Relaxed structures from a DFT study of these cases:
- triisobutylaluminium adsorbed on amorphous SiO2 with 4.1 OH per nm²
- the reaction O-H* + Al(iBu)3 → O-Al(iBu)2* + isobutane (Al(iBu)3 = triisobutylaluminium) on amorphous SiO2 with 4.1 OH per nm²
- the reaction Al(iBu)3 → AlC8H18* + C4H9* (Al(iBu)3 = triisobutylaluminium) on amorphous SiO2 with 4.1 OH per nm²

They can include metastable forms and reference structures, such as a clean host or a free molecule. Learned potentials proposed many of the starting structures, and made any amorphous part.

A slab (AlC12H39O60Si29), relaxed in r2SCAN+rVV10 with the first 34 atoms held:
141
Lattice="12.0481 0 0 -0.1842 12.0409 0 0 0 32.5" pbc="T T F"
H 6.495 8.504 6
H 1.397 2.37 6.221
H 5.891 4.253 6.189
H 11.44 11.547 6.236
O 0.269 11.59 6.618
O 0.771 2.226 6.933
O 8.161 3.645 7.092
H 10.634 4.226 7.212
Si 6.606 3.958 7.436
Si 6.571 8.685 7.449
Si 0.771 0.764 7.654
O 7.192 10.182 7.744
H 2.94 4.14 7.884
Si 9.444 3.98 8.027
O 5.941 2.668 8.148
O 7.549 7.546 8.092
O 5.076 8.57 8.086
O 2.237 0.405 8.21
O 6.488 5.182 8.481
O 9.145 0.083 8.704
O 11.695 0.874 8.784
O 9.067 5.368 8.81
O 3.884 10.753 8.875
O 9.703 2.679 8.951
Si 7.654 6.183 8.968
Si 7.948 10.878 9
Si 3.326 0.06 9.346
Si 10.2 1.178 9.301
Si 4.285 9.267 9.312
O 8.806 9.659 9.647
O 2.968 8.441 9.835
O 6.863 11.426 10.101
O 5.329 9.28 10.562
O 2.308 11.819 10.685
Si 3.016 4.296 9.329
O 3.009 5.892 9.46
O 4.471 1.165 9.661
Si 5.362 2.517 9.663
O 4.386 3.75 9.989
O 1.812 3.584 10.15
O 7.318 6.423 10.534
Si 2.848 7.02 10.574
O 6.545 2.629 10.779
O 10.349 1.092 10.903
Si 9.197 9.475 11.217
O 1.404 6.786 11.279
O 11.741 3.273 11.546
O 10.678 10.005 11.511
O 4.133 7.029 11.577
Si 1.31 3.31 11.669
O 8.997 7.962 11.718
Si 7.103 11.488 11.704
O 9.057 3.177 11.774
Si 10.469 2.359 11.917
Si 4.959 8.401 11.913
O 7.95 0.865 12.044
Si 7.618 2.443 11.976
Si 7.652 7.083 11.964
Si 2.016 0.281 12.145
O 8.178 10.363 12.105
O 1.959 1.915 12.22
O 0.339 11.784 12.38
O 6.405 7.994 12.497
O 1.707 4.575 12.635
Si 1.185 6.12 12.75
O 5.862 11.309 12.725
Si 11.416 10.589 12.826
O 3.969 9.256 12.855
O 7.939 6.031 13.152
O 2.773 11.622 13.267
O 10.746 1.831 13.409
O 11.726 6.122 13.366
O 0.2 9.325 13.393
O 7.108 2.793 13.476
O 1.961 7.193 13.706
O 10.354 11.257 13.88
Si 3.367 10.275 13.963
H 4.316 3.944 14.341
Si 1.162 8.46 14.377
Si 5.946 11.267 14.376
Si 10.297 0.724 14.493
H 8.012 10.395 14.484
H 4.105 5.659 14.729
Si 8.26 6.396 14.712
O 8.736 1.022 14.802
Si 7.346 1.859 14.792
O 9.71 7.137 14.758
O 6.205 0.741 14.912
Si 11.214 6.581 14.86
O 2.277 9.503 14.886
O 7.137 10.278 14.873
O 4.572 10.671 14.945
C 4.455 4.701 15.122
H 7.024 8.226 15.216
H 5.527 4.798 15.307
H 1.924 3.606 15.37
O 7.125 7.283 15.408
O 0.157 7.745 15.436
O 8.429 4.991 15.54
O 11.179 0.901 15.829
H 1.902 5.338 15.798
H 7.61 3.754 15.942
H 9.321 4.891 15.924
O 11.129 5.305 15.87
H 4.036 2.185 16.121
O 7.216 2.837 16.088
C 2.2 4.337 16.138
H 11.939 4.846 16.124
C 3.712 4.299 16.395
H 10.733 0.947 16.68
C 4.181 2.936 16.915
H 7.794 0.097 17.058
H 1.655 4.095 17.057
H 3.926 5.06 17.157
H 3.504 2.611 17.721
Al 6.018 2.78 17.672
H 9.001 2.022 18.011
H 6.542 5.292 17.958
H 5.566 0.318 18.136
C 7.715 0.257 18.142
C 6.391 0.981 18.437
H 9.856 0.518 18.467
H 7.891 4.326 18.496
C 6.792 4.391 18.541
H 6.738 10.304 18.471
H 8.504 10.378 18.539
C 8.923 1.087 18.574
C 7.584 10.915 18.792
H 6.294 1.057 19.532
H 4.55 5.692 19.547
H 8.847 1.357 19.631
H 4.329 3.953 19.76
H 7.536 11.006 19.881
C 6.388 4.643 20.002
H 6.86 6.753 20.025
C 4.877 4.825 20.13
H 8.195 5.725 20.547
H 6.669 3.762 20.596
C 7.111 5.852 20.593
H 4.578 4.991 21.168
H 6.833 6.025 21.637

A slab (AlC12H39O60Si29), relaxed in r2SCAN+rVV10 with the first 34 atoms held:
141
Lattice="12.0481 0 0 -0.1842 12.0409 0 0 0 32.5" pbc="T T F"
H 6.495 8.504 6
H 1.397 2.37 6.221
H 5.891 4.253 6.189
H 11.44 11.547 6.236
O 0.269 11.59 6.618
O 0.771 2.226 6.933
O 8.161 3.645 7.092
H 10.634 4.226 7.212
Si 6.606 3.958 7.436
Si 6.571 8.685 7.449
Si 0.771 0.764 7.654
O 7.192 10.182 7.744
H 2.94 4.14 7.884
Si 9.444 3.98 8.027
O 5.941 2.668 8.148
O 7.549 7.546 8.092
O 5.076 8.57 8.086
O 2.237 0.405 8.21
O 6.488 5.182 8.481
O 9.145 0.083 8.704
O 11.695 0.874 8.784
O 9.067 5.368 8.81
O 3.884 10.753 8.875
O 9.703 2.679 8.951
Si 7.654 6.183 8.968
Si 7.948 10.878 9
Si 3.326 0.06 9.346
Si 10.2 1.178 9.301
Si 4.285 9.267 9.312
O 8.806 9.659 9.647
O 2.968 8.441 9.835
O 6.863 11.426 10.101
O 5.329 9.28 10.562
O 2.308 11.819 10.685
Si 3.014 4.292 9.329
O 2.995 5.887 9.463
O 4.469 1.166 9.661
Si 5.362 2.517 9.663
O 4.387 3.752 9.988
O 1.814 3.566 10.143
O 7.322 6.425 10.532
Si 2.844 7.021 10.572
O 6.539 2.622 10.785
O 10.343 1.092 10.904
Si 9.198 9.478 11.219
O 1.397 6.798 11.276
O 11.738 3.273 11.537
O 10.673 10.018 11.529
O 4.134 7.023 11.569
Si 1.306 3.306 11.662
O 9.001 7.965 11.719
Si 7.099 11.485 11.704
O 9.046 3.176 11.767
Si 10.46 2.364 11.912
Si 4.96 8.395 11.911
Si 7.609 2.444 11.987
Si 7.659 7.081 11.964
Si 2.016 0.277 12.146
O 7.933 0.864 12.067
O 8.18 10.367 12.105
O 1.952 1.912 12.226
O 0.341 11.783 12.405
O 6.406 7.987 12.495
O 1.709 4.579 12.615
Si 1.178 6.122 12.742
O 5.853 11.279 12.712
O 3.961 9.241 12.851
Si 11.403 10.598 12.85
O 7.954 6.022 13.142
O 2.779 11.614 13.263
O 10.736 1.847 13.405
O 11.723 6.111 13.363
O 0.173 9.328 13.426
O 7.101 2.809 13.483
O 1.953 7.189 13.705
O 10.351 11.283 13.911
Si 3.368 10.262 13.96
Si 1.152 8.45 14.386
Si 5.951 11.249 14.362
Si 10.294 0.76 14.517
H 8.03 10.403 14.51
Si 8.263 6.361 14.713
Si 7.325 1.876 14.808
O 9.712 7.103 14.783
O 6.209 0.729 14.868
O 8.748 1.097 14.851
Si 11.218 6.551 14.869
O 2.268 9.501 14.883
O 7.145 10.271 14.869
O 4.578 10.654 14.938
H 1.31 3.11 15.039
H 3.768 2.686 15.093
H 7.031 8.193 15.217
O 7.115 7.246 15.393
O 0.158 7.719 15.443
H 2.2 4.576 15.518
O 8.408 4.942 15.519
H 2.208 0.845 15.652
C 1.949 3.552 15.814
O 11.105 0.971 15.89
H 9.292 4.824 15.911
O 11.144 5.261 15.857
H 12.032 0.738 15.977
C 3.225 2.729 16.049
H 7.478 3.738 16.004
H 11.924 4.721 16.031
O 7.057 2.836 16.1
C 2.836 1.303 16.429
H 3.709 0.664 16.561
H 1.385 3.59 16.756
H 4.3 4.431 16.802
C 4.121 3.388 17.106
H 8.134 11.723 17.296
H 5.794 0.086 17.424
H 2.279 1.298 17.373
H 6.527 5.591 17.411
Al 5.881 2.677 17.737
H 8.667 1.334 17.827
H 3.523 3.481 18.03
C 8.448 0.322 18.177
H 8.835 5.971 18.247
C 5.96 0.768 18.271
C 6.729 5.465 18.484
H 8.001 3.713 18.619
H 7.796 7.369 18.566
H 9.142 12.003 18.717
C 6.945 3.972 18.801
C 7.958 6.314 18.806
H 6.651 10.204 18.753
H 5.071 0.619 18.906
C 7.194 0.276 19.045
H 4.618 5.421 19.019
H 5.31 7.047 18.96
C 5.513 6.008 19.231
C 6.809 10.9 19.583
H 7.357 0.944 19.902
H 6.82 3.823 19.882
H 8.201 6.241 19.87
H 7.676 10.552 20.151
H 5.933 10.844 20.232
H 5.688 5.971 20.31

A slab (AlC12H39O60Si29), relaxed in r2SCAN+rVV10 with the first 34 atoms held:
141
Lattice="12.0481 0 0 -0.1842 12.0409 0 0 0 32.5" pbc="T T F"
H 6.495 8.504 6
H 1.397 2.37 6.221
H 5.891 4.253 6.189
H 11.44 11.547 6.236
O 0.269 11.59 6.618
O 0.771 2.226 6.933
O 8.161 3.645 7.092
H 10.634 4.226 7.212
Si 6.606 3.958 7.436
Si 6.571 8.685 7.449
Si 0.771 0.764 7.654
O 7.192 10.182 7.744
H 2.94 4.14 7.884
Si 9.444 3.98 8.027
O 5.941 2.668 8.148
O 7.549 7.546 8.092
O 5.076 8.57 8.086
O 2.237 0.405 8.21
O 6.488 5.182 8.481
O 9.145 0.083 8.704
O 11.695 0.874 8.784
O 9.067 5.368 8.81
O 3.884 10.753 8.875
O 9.703 2.679 8.951
Si 7.654 6.183 8.968
Si 7.948 10.878 9
Si 3.326 0.06 9.346
Si 10.2 1.178 9.301
Si 4.285 9.267 9.312
O 8.806 9.659 9.647
O 2.968 8.441 9.835
O 6.863 11.426 10.101
O 5.329 9.28 10.562
O 2.308 11.819 10.685
Si 3.015 4.294 9.329
O 3.017 5.89 9.461
O 4.472 1.163 9.66
Si 5.362 2.514 9.662
O 4.383 3.744 9.991
O 1.805 3.589 10.147
O 7.309 6.428 10.532
Si 2.852 7.02 10.571
O 6.546 2.626 10.776
O 10.344 1.09 10.904
Si 9.201 9.473 11.214
O 1.404 6.787 11.27
O 11.734 3.27 11.55
O 10.685 9.997 11.501
O 4.133 7.031 11.58
Si 1.302 3.31 11.664
O 9.003 7.955 11.711
Si 7.103 11.471 11.716
O 9.052 3.169 11.787
Si 10.465 2.349 11.926
Si 4.956 8.407 11.915
Si 7.611 2.433 11.978
Si 7.648 7.097 11.954
Si 2.01 0.284 12.139
O 7.936 0.857 12.057
O 8.18 10.35 12.093
O 1.957 1.919 12.216
O 0.337 11.783 12.36
O 6.403 8.001 12.503
O 1.703 4.576 12.629
Si 1.185 6.122 12.738
Si 11.413 10.592 12.816
O 5.873 11.279 12.752
O 3.96 9.259 12.853
O 7.929 6.034 13.14
O 2.764 11.629 13.266
O 10.748 1.822 13.415
O 11.724 6.125 13.353
O 0.203 9.325 13.38
O 7.083 2.796 13.47
O 1.958 7.19 13.702
O 10.369 11.261 13.87
Si 3.36 10.284 13.957
H 4.252 3.864 14.271
Si 1.161 8.465 14.365
Si 5.953 11.261 14.41
Si 10.283 0.707 14.495
H 4.06 5.596 14.582
Si 8.298 6.322 14.688
O 8.744 1.085 14.825
Si 7.334 1.865 14.789
Si 11.227 6.58 14.85
O 9.712 7.114 14.765
O 6.202 0.745 14.927
O 2.274 9.503 14.882
H 7.181 9.457 14.946
O 4.552 10.683 14.948
C 4.405 4.653 15.015
O 7.202 10.422 14.978
H 5.482 4.741 15.18
H 1.887 3.551 15.334
O 7.125 7.218 15.358
O 0.159 7.746 15.429
O 8.527 4.911 15.489
H 1.854 5.301 15.671
O 11.161 0.849 15.843
H 9.447 4.801 15.808
H 7.652 3.741 15.927
O 11.153 5.295 15.855
O 7.181 2.863 16.076
C 2.16 4.322 16.061
H 11.963 4.811 16.061
H 4.022 2.192 16.159
C 3.672 4.315 16.312
H 6.951 7.085 16.296
H 10.703 1.064 16.659
C 4.157 2.989 16.907
H 1.624 4.123 16.996
H 3.877 5.12 17.031
H 7.829 0.316 17.245
Al 6.004 2.94 17.642
H 3.491 2.705 17.735
H 6.246 5.501 17.7
H 9.007 2.345 18.014
H 7.774 4.771 18.162
C 7.785 0.556 18.316
C 6.688 4.695 18.318
H 5.638 0.553 18.418
H 9.928 0.909 18.54
C 6.453 1.264 18.611
C 8.98 1.45 18.644
H 6.885 10.612 18.823
H 8.65 10.745 18.819
C 7.722 11.27 19.066
H 4.361 5.702 19.453
H 6.489 7.175 19.626
H 6.406 1.449 19.696
H 8.931 1.791 19.683
H 4.465 3.985 19.845
C 6.388 5.019 19.788
H 8.034 6.42 20.031
C 4.888 4.968 20.07
H 7.708 11.44 20.146
C 6.957 6.374 20.207
H 6.871 4.249 20.405
H 4.668 5.193 21.116
H 6.777 6.584 21.265

A slab (AlC12H39O60Si29), relaxed in r2SCAN+rVV10 with the first 34 atoms held:
141
Lattice="12.0481 0 0 -0.1842 12.0409 0 0 0 32.5" pbc="T T F"
H 6.495 8.504 6
H 1.397 2.37 6.221
H 5.891 4.253 6.189
H 11.44 11.547 6.236
O 0.269 11.59 6.618
O 0.771 2.226 6.933
O 8.161 3.645 7.092
H 10.634 4.226 7.212
Si 6.606 3.958 7.436
Si 6.571 8.685 7.449
Si 0.771 0.764 7.654
O 7.192 10.182 7.744
H 2.94 4.14 7.884
Si 9.444 3.98 8.027
O 5.941 2.668 8.148
O 7.549 7.546 8.092
O 5.076 8.57 8.086
O 2.237 0.405 8.21
O 6.488 5.182 8.481
O 9.145 0.083 8.704
O 11.695 0.874 8.784
O 9.067 5.368 8.81
O 3.884 10.753 8.875
O 9.703 2.679 8.951
Si 7.654 6.183 8.968
Si 7.948 10.878 9
Si 3.326 0.06 9.346
Si 10.2 1.178 9.301
Si 4.285 9.267 9.312
O 8.806 9.659 9.647
O 2.968 8.441 9.835
O 6.863 11.426 10.101
O 5.329 9.28 10.562
O 2.308 11.819 10.685
Si 3.012 4.291 9.328
O 3.004 5.888 9.454
O 4.47 1.165 9.66
Si 5.364 2.516 9.669
O 4.383 3.748 9.988
O 1.804 3.582 10.148
O 7.324 6.418 10.537
Si 2.851 7.018 10.566
O 6.525 2.624 10.81
O 10.349 1.096 10.903
Si 9.196 9.474 11.217
O 1.406 6.791 11.272
O 11.728 3.278 11.55
O 10.681 9.993 11.518
O 4.138 7.02 11.567
Si 1.297 3.306 11.664
O 8.999 7.961 11.717
Si 7.106 11.492 11.703
O 9.037 3.185 11.765
Si 10.446 2.368 11.911
Si 4.96 8.395 11.906
O 7.957 0.865 12.042
Si 7.606 2.439 12.009
Si 7.656 7.08 11.968
Si 2.005 0.277 12.141
O 8.18 10.365 12.103
O 1.944 1.911 12.216
O 0.329 11.779 12.381
O 6.405 7.993 12.492
O 1.701 4.572 12.629
Si 1.184 6.119 12.735
O 5.858 11.312 12.715
O 3.958 9.244 12.842
Si 11.42 10.575 12.832
O 7.945 6.051 13.174
O 11.72 6.13 13.339
O 2.758 11.609 13.262
O 10.707 1.842 13.405
O 0.217 9.316 13.396
O 7.134 2.771 13.521
O 1.967 7.171 13.708
Si 3.365 10.266 13.947
O 10.363 11.23 13.902
Si 1.171 8.44 14.378
Si 5.95 11.275 14.365
Si 10.301 0.714 14.483
H 8.023 10.44 14.529
Si 8.247 6.449 14.735
O 8.742 0.952 14.823
Si 11.208 6.569 14.837
O 9.719 7.16 14.77
O 6.216 0.732 14.924
Si 7.374 1.858 14.872
O 2.287 9.486 14.89
O 7.133 10.267 14.856
O 4.572 10.668 14.922
H 2.853 3.242 14.968
H 7.042 8.332 15.117
H 1.15 2.817 15.156
O 7.129 7.401 15.376
O 0.165 7.718 15.432
O 8.345 5.094 15.633
C 2.013 3.254 15.668
O 11.257 0.985 15.755
H 11.848 4.626 15.832
O 11.127 5.265 15.812
H 1.814 4.311 15.9
H 9.253 4.9 15.921
H 1.978 0.56 15.982
H 3.664 1.051 15.978
H 7.509 3.695 16.082
O 7.256 2.757 16.185
H 11.387 0.303 16.42
C 2.761 1.016 16.602
H 0.621 10.618 16.734
C 2.353 2.467 16.934
H 4.395 3.163 17.144
H 10.944 10.332 17.07
H 5.693 11.343 17.134
H 5.532 8.838 17.25
H 3.948 9.592 17.389
C -0.105 10.383 17.52
H 1.45 2.449 17.563
C 3.461 3.174 17.713
H 3.205 4.214 17.929
H 0.122 9.375 17.877
C 4.925 9.492 17.881
H 7.617 10.063 18.008
C 5.589 10.848 18.106
Al 2.907 12.013 18.246
H 12.003 0.351 18.295
H 3.665 2.685 18.672
C 6.994 10.669 18.674
C -0.034 11.379 18.679
H 4.764 8.985 18.837
H 7.48 11.637 18.814
C 4.708 11.747 18.99
H 5.393 0.673 19.13
H 9.928 11.086 19.256
C 1.367 11.379 19.301
H 6.955 10.17 19.646
H 1.589 10.37 19.681
C 10.925 11.064 19.703
H 4.634 11.297 19.99
H 11.082 10.067 20.124
H 1.359 12.003 20.209
H 10.943 11.779 20.527

A slab (AlC12H39O60Si29), relaxed in r2SCAN+rVV10 with the first 34 atoms held:
141
Lattice="12.0481 0 0 -0.1842 12.0409 0 0 0 32.5" pbc="T T F"
H 6.495 8.504 6
H 1.397 2.37 6.221
H 5.891 4.253 6.189
H 11.44 11.547 6.236
O 0.269 11.59 6.618
O 0.771 2.226 6.933
O 8.161 3.645 7.092
H 10.634 4.226 7.212
Si 6.606 3.958 7.436
Si 6.571 8.685 7.449
Si 0.771 0.764 7.654
O 7.192 10.182 7.744
H 2.94 4.14 7.884
Si 9.444 3.98 8.027
O 5.941 2.668 8.148
O 7.549 7.546 8.092
O 5.076 8.57 8.086
O 2.237 0.405 8.21
O 6.488 5.182 8.481
O 9.145 0.083 8.704
O 11.695 0.874 8.784
O 9.067 5.368 8.81
O 3.884 10.753 8.875
O 9.703 2.679 8.951
Si 7.654 6.183 8.968
Si 7.948 10.878 9
Si 3.326 0.06 9.346
Si 10.2 1.178 9.301
Si 4.285 9.267 9.312
O 8.806 9.659 9.647
O 2.968 8.441 9.835
O 6.863 11.426 10.101
O 5.329 9.28 10.562
O 2.308 11.819 10.685
Si 2.998 4.3 9.34
O 2.901 5.883 9.558
O 4.458 1.178 9.661
Si 5.35 2.528 9.654
O 4.39 3.777 9.975
O 1.826 3.514 10.139
O 7.349 6.392 10.549
Si 2.812 7.052 10.644
O 6.545 2.634 10.752
O 10.381 1.067 10.894
Si 9.199 9.487 11.224
O 1.403 6.899 11.436
O 11.737 3.296 11.508
O 4.12 7.053 11.617
O 10.685 9.988 11.572
O 9.076 3.193 11.695
Si 1.305 3.309 11.66
O 9.03 7.964 11.673
Si 7.116 11.53 11.705
Si 10.473 2.37 11.846
Si 7.634 2.473 11.931
Si 5.003 8.396 11.912
O 8.002 0.902 12.008
Si 7.712 7.072 11.971
O 8.157 10.371 12.1
Si 2.01 0.258 12.151
O 1.868 1.884 12.228
O 6.436 7.955 12.482
O 0.412 11.623 12.516
O 1.722 4.583 12.606
O 5.881 11.466 12.748
Si 1.038 6.081 12.807
O 4.107 9.301 12.883
Si 11.37 10.518 12.938
O 11.52 5.794 13.12
O 8.064 6.1 13.206
O 2.89 11.704 13.208
O 10.767 1.822 13.346
O 7.124 2.886 13.405
O -0.068 9.244 13.72
Si 3.441 10.349 13.911
O 10.263 11.28 13.88
O 1.567 7.091 13.978
H 10.343 3.217 14.169
Si 5.928 11.515 14.402
Si 10.272 0.74 14.458
O 9.931 4.022 14.518
H 8.002 10.603 14.548
Si 10.908 5.323 14.575
Si 1.067 8.514 14.646
Si 8.343 6.675 14.731
O 2.305 9.558 14.71
O 8.748 1.153 14.781
Si 7.391 2.056 14.788
H 3.268 2.65 14.833
O 8.207 8.272 14.817
O 6.178 0.999 14.931
H 7.373 8.736 14.949
O 4.572 10.845 14.949
O 7.14 10.617 14.978
H 1.544 2.826 15.147
O 9.91 6.471 15.106
H 6.913 5.117 15.53
H 2.379 1.333 15.606
C 2.476 2.42 15.552
O 0.081 5.034 15.559
O 11.21 0.843 15.768
O 7.348 5.94 15.773
H 3.41 4.867 15.938
O 7.379 3.08 16.038
H 10.54 9.956 15.997
H 8.174 3.62 16.126
H 11.185 1.643 16.298
H 11.847 7.358 16.354
C 0.56 8.142 16.388
H 0.862 11.028 16.397
H 4.953 2.701 16.787
C 2.882 4.565 16.848
H 1.483 7.702 16.813
C 2.82 3.014 16.916
Al 1.039 5.166 16.973
C 10.642 9.584 17.017
H 9.999 8.706 17.105
C 0.046 9.245 17.336
C 0.926 10.49 17.346
C 4.125 2.423 17.441
H 4.08 1.33 17.48
H 1.975 10.244 17.524
H 2.028 2.707 17.624
H 3.471 4.943 17.691
H 10.268 10.355 17.693
H 0.597 11.178 18.128
H 0.07 8.816 18.345
H 4.352 2.796 18.442
H 11.479 4.409 18.747
C 0.084 5.291 18.675
H 11.436 6.143 18.672
H 2.395 6.788 19.061
H 1.701 4.538 19.884
C 0.978 5.366 19.923
C 1.768 6.671 19.951
H 1.087 7.525 19.995
H 2.423 6.724 20.823
H 11.669 4.268 21.221
C 0.168 5.213 21.209
H 11.484 6.022 21.292
H 0.807 5.246 22.094

A slab (AlC12H39O60Si29), relaxed in r2SCAN+rVV10 with the first 34 atoms held:
141
Lattice="12.0481 0 0 -0.1842 12.0409 0 0 0 32.5" pbc="T T F"
H 6.495 8.504 6
H 1.397 2.37 6.221
H 5.891 4.253 6.189
H 11.44 11.547 6.236
O 0.269 11.59 6.618
O 0.771 2.226 6.933
O 8.161 3.645 7.092
H 10.634 4.226 7.212
Si 6.606 3.958 7.436
Si 6.571 8.685 7.449
Si 0.771 0.764 7.654
O 7.192 10.182 7.744
H 2.94 4.14 7.884
Si 9.444 3.98 8.027
O 5.941 2.668 8.148
O 7.549 7.546 8.092
O 5.076 8.57 8.086
O 2.237 0.405 8.21
O 6.488 5.182 8.481
O 9.145 0.083 8.704
O 11.695 0.874 8.784
O 9.067 5.368 8.81
O 3.884 10.753 8.875
O 9.703 2.679 8.951
Si 7.654 6.183 8.968
Si 7.948 10.878 9
Si 3.326 0.06 9.346
Si 10.2 1.178 9.301
Si 4.285 9.267 9.312
O 8.806 9.659 9.647
O 2.968 8.441 9.835
O 6.863 11.426 10.101
O 5.329 9.28 10.562
O 2.308 11.819 10.685
Si 3.014 4.293 9.329
O 3.004 5.889 9.458
O 4.471 1.165 9.661
Si 5.361 2.517 9.662
O 4.386 3.75 9.988
O 1.812 3.575 10.148
O 7.322 6.425 10.533
Si 2.849 7.019 10.57
O 6.545 2.629 10.776
O 10.347 1.095 10.905
Si 9.199 9.479 11.218
O 1.403 6.788 11.274
O 11.741 3.274 11.547
O 10.677 10.013 11.522
O 4.137 7.024 11.57
Si 1.311 3.305 11.668
O 9.001 7.966 11.72
Si 7.1 11.487 11.703
O 9.052 3.177 11.777
Si 10.466 2.362 11.918
Si 4.96 8.396 11.911
Si 7.611 2.445 11.979
Si 7.658 7.083 11.963
Si 2.017 0.275 12.149
O 7.938 0.866 12.053
O 8.178 10.366 12.105
O 1.956 1.909 12.222
O 0.342 11.777 12.401
O 6.407 7.988 12.497
O 1.717 4.574 12.625
Si 1.188 6.118 12.742
O 5.856 11.291 12.715
Si 11.405 10.592 12.846
O 3.964 9.244 12.852
O 7.958 6.027 13.143
O 2.782 11.615 13.264
O 10.743 1.841 13.412
O 11.731 6.109 13.361
O 0.174 9.319 13.421
O 7.087 2.805 13.471
O 1.96 7.19 13.702
O 10.332 11.271 13.888
Si 3.367 10.264 13.962
Si 1.156 8.45 14.384
H 8.012 10.392 14.441
Si 5.945 11.258 14.366
Si 10.277 0.744 14.498
Si 8.277 6.366 14.71
O 8.716 1.056 14.806
Si 7.312 1.87 14.791
O 9.727 7.1 14.785
O 6.182 0.74 14.882
Si 11.233 6.545 14.867
O 2.271 9.498 14.883
O 7.153 10.294 14.87
O 4.579 10.649 14.942
H 3.941 2.761 15.244
H 1.485 3.164 15.197
H 7.032 8.19 15.213
O 7.133 7.248 15.402
O 0.168 7.714 15.445
O 8.43 4.946 15.514
H 2.373 4.641 15.657
H 2.346 0.921 15.833
O 11.168 0.958 15.823
H 9.317 4.827 15.901
O 11.166 5.25 15.851
C 2.122 3.621 15.964
H 7.537 3.748 15.954
H 11.95 4.712 16.018
O 7.116 2.845 16.084
C 3.398 2.795 16.2
C 3.016 1.366 16.575
H 3.896 0.729 16.67
H 10.778 0.751 16.678
H 1.557 3.672 16.904
H 4.467 4.494 16.981
C 4.296 3.443 17.263
H 8.416 11.839 17.263
H 6.068 0.132 17.482
H 2.494 1.355 17.537
H 6.669 5.674 17.508
H 8.892 1.477 17.769
Al 6.08 2.725 17.798
C 8.745 0.454 18.13
H 3.709 3.509 18.195
H 9.024 6.083 18.19
C 6.245 0.815 18.326
H 8.268 3.788 18.49
C 6.953 5.51 18.556
H 7.977 7.437 18.64
H 9.653 0.133 18.653
C 7.229 4.012 18.788
C 8.182 6.378 18.824
H 7.043 10.279 18.76
C 7.524 0.361 19.048
H 5.392 0.626 18.996
H 4.889 5.386 19.238
H 5.54 7.03 19.214
C 5.785 5.984 19.416
C 7.215 10.977 19.585
H 7.703 1.032 19.899
H 7.221 3.822 19.871
H 8.505 6.271 19.864
H 8.117 10.656 20.115
H 6.37 10.891 20.271
H 6.039 5.897 20.476

A slab (AlC8H29O60Si29), relaxed in r2SCAN+rVV10 with the first 34 atoms held:
127
Lattice="12.0481 0 0 -0.1842 12.0409 0 0 0 32.5" pbc="T T F"
H 6.495 8.504 6
H 1.397 2.37 6.221
H 5.891 4.253 6.189
H 11.44 11.547 6.236
O 0.269 11.59 6.618
O 0.771 2.226 6.933
O 8.161 3.645 7.092
H 10.634 4.226 7.212
Si 6.606 3.958 7.436
Si 6.571 8.685 7.449
Si 0.771 0.764 7.654
O 7.192 10.182 7.744
H 2.94 4.14 7.884
Si 9.444 3.98 8.027
O 5.941 2.668 8.148
O 7.549 7.546 8.092
O 5.076 8.57 8.086
O 2.237 0.405 8.21
O 6.488 5.182 8.481
O 9.145 0.083 8.704
O 11.695 0.874 8.784
O 9.067 5.368 8.81
O 3.884 10.753 8.875
O 9.703 2.679 8.951
Si 7.654 6.183 8.968
Si 7.948 10.878 9
Si 3.326 0.06 9.346
Si 10.2 1.178 9.301
Si 4.285 9.267 9.312
O 8.806 9.659 9.647
O 2.968 8.441 9.835
O 6.863 11.426 10.101
O 5.329 9.28 10.562
O 2.308 11.819 10.685
Si 3.012 4.293 9.329
O 3.008 5.889 9.46
O 4.471 1.165 9.661
Si 5.364 2.517 9.669
O 4.382 3.748 9.988
O 1.805 3.581 10.146
O 7.329 6.418 10.538
Si 2.844 7.019 10.569
O 6.528 2.637 10.805
O 10.356 1.092 10.9
Si 9.194 9.482 11.218
O 1.396 6.789 11.266
O 10.681 10.001 11.495
O 11.735 3.265 11.555
O 4.127 7.033 11.575
Si 1.302 3.306 11.665
O 9.003 7.968 11.727
Si 7.109 11.501 11.708
O 9.052 3.191 11.755
Si 10.452 2.359 11.913
Si 4.959 8.4 11.91
O 7.976 0.873 12.006
Si 7.62 2.444 11.992
Si 7.66 7.088 11.962
Si 2.012 0.283 12.14
O 8.172 10.364 12.104
O 1.962 1.917 12.221
O 0.332 11.792 12.356
O 6.405 7.989 12.49
O 1.695 4.574 12.626
Si 1.164 6.116 12.73
Si 11.442 10.572 12.8
O 5.875 11.366 12.751
O 3.99 9.261 12.866
O 7.944 6.055 13.174
O 11.705 6.128 13.338
O 0.249 9.314 13.339
O 2.756 11.614 13.267
O 10.697 1.823 13.408
O 7.162 2.767 13.508
O 1.954 7.169 13.7
H 4.253 4.078 13.782
O 10.403 11.207 13.888
H 4.138 5.831 13.965
Si 3.364 10.275 13.964
H 5.682 5.005 14.216
C 4.606 4.93 14.37
Si 1.16 8.444 14.362
Si 5.931 11.349 14.404
Si 10.306 0.67 14.471
Si 8.194 6.424 14.738
O 8.727 0.856 14.763
H 8.016 10.677 14.81
Si 7.437 1.873 14.864
Si 11.265 6.481 14.89
O 9.72 6.911 14.892
O 2.285 9.479 14.883
O 7.118 10.34 14.917
O 4.561 10.712 14.943
O 6.221 0.801 14.981
H 7.163 8.607 15.097
O 7.178 7.641 15.286
H 2.44 3.63 15.418
O 0.13 7.746 15.405
H 2.213 5.381 15.646
O 11.204 0.788 15.806
C 4.259 4.773 15.847
O 7.669 5.378 15.82
O 11.425 5.196 15.855
H 7.621 3.788 16.018
C 2.759 4.499 16.003
O 7.561 2.806 16.142
H 0.265 4.926 16.105
H 4.796 3.896 16.233
H 4.12 6.88 16.274
H 11.056 1.539 16.385
C 4.673 6.009 16.664
Al 6.571 6.499 16.782
H 2.497 4.334 17.052
H 4.303 5.891 17.691
H 8.545 7.13 18.145
C 7.471 7.284 18.334
H 7.343 8.377 18.318
H 4.973 7.002 19.499
H 7.096 5.683 19.739
C 7.131 6.781 19.747
C 5.764 7.292 20.194
H 5.771 8.384 20.247
H 9.178 6.806 20.481
C 8.197 7.197 20.759
H 8.273 8.288 20.797
H 5.5 6.912 21.183
H 7.961 6.841 21.765
